Relaxed crystal structures

AcPd2Si2 (I4/mmm), relaxed in r2SCAN:
{"group": "I4/mmm", "cell": {"a": 4.406, "c": 9.944}, "sites": [["Ac", "2a", 0, 0, 0], ["Pd", "4d", 0, 0.5, 0.25], ["Si", "4e", 0, 0, 0.3759]]}

AcPd2Ga2 (I4/mmm), relaxed in r2SCAN:
{"group": "I4/mmm", "cell": {"a": 4.54, "c": 10.07}, "sites": [["Ac", "2a", 0, 0, 0], ["Pd", "4d", 0, 0.5, 0.25], ["Ga", "4e", 0, 0, 0.3641]]}

PdBe2 (I4/mmm), relaxed in r2SCAN:
{"group": "I4/mmm", "cell": {"a": 3.062, "c": 7.282}, "sites": [["Pd", "2a", 0, 0, 0], ["Be", "4d", 0, 0.5, 0.25]]}

AcMg2Pd2 (P4/nmm), relaxed in r2SCAN:
{"group": "P4/nmm", "origin": 2, "cell": {"a": 4.641, "c": 10.573}, "sites": [["Ac", "2c", 0.25, 0.25, 0.7666], ["Pd", "2a", 0.75, 0.25, 0], ["Mg", "2b", 0.75, 0.25, 0.5], ["Mg", "2c", 0.25, 0.25, 0.1124], ["Pd", "2c", 0.25, 0.25, 0.3637]]}

AcMg2Pd2 (P-3m1), relaxed in r2SCAN:
{"group": "P-3m1", "cell": {"a": 4.409, "c": 7.314}, "sites": [["Ac", "1a", 0, 0, 0], ["Mg", "2d", "1/3", "2/3", 0.6229], ["Pd", "2d", "1/3", "2/3", 0.2511]]}
